Relaxed crystal structures

MgSc2S3 (I4/mmm), relaxed in r2SCAN:
{"group": "I4/mmm", "cell": {"a": 3.652, "c": 15.924}, "sites": [["Mg", "2a", 0, 0, 0], ["Sc", "4e", 0, 0, 0.3255], ["S", "2b", 0, 0, 0.5], ["S", "4e", 0, 0, 0.1622]]}

Sc4Se3S2 (C2/m), relaxed in PBEsol:
{"group": "C2/m", "cell": {"a": 12.51, "b": 3.757, "c": 9.262, "beta": 121.47}, "sites": [["Sc", "4i", 0.2053, 0, 0.3173], ["Sc", "4i", 0.404, 0, 0.1074], ["Se", "2a", 0, 0, 0], ["Se", "4i", 0.1937, 0, 0.7895], ["S", "4i", 0.3956, 0, 0.6071]]}

Sc4SiS2 (C2/m), relaxed in r2SCAN:
{"group": "C2/m", "cell": {"a": 12.344, "b": 3.709, "c": 6.255, "beta": 98.81}, "sites": [["Sc", "4i", 0.126, 0, 0.3755], ["Sc", "4i", 0.3755, 0, 0.121], ["Si", "2d", 0, 0.5, 0.5], ["S", "4i", 0.2467, 0, 0.7533]]}

Sc4S3 (Pm-3m), relaxed in r2SCAN:
{"group": "Pm-3m", "cell": {"a": 5.133}, "sites": [["Sc", "1b", 0.5, 0.5, 0.5], ["Sc", "3d", 0.5, 0, 0], ["S", "3c", 0, 0.5, 0.5]]}
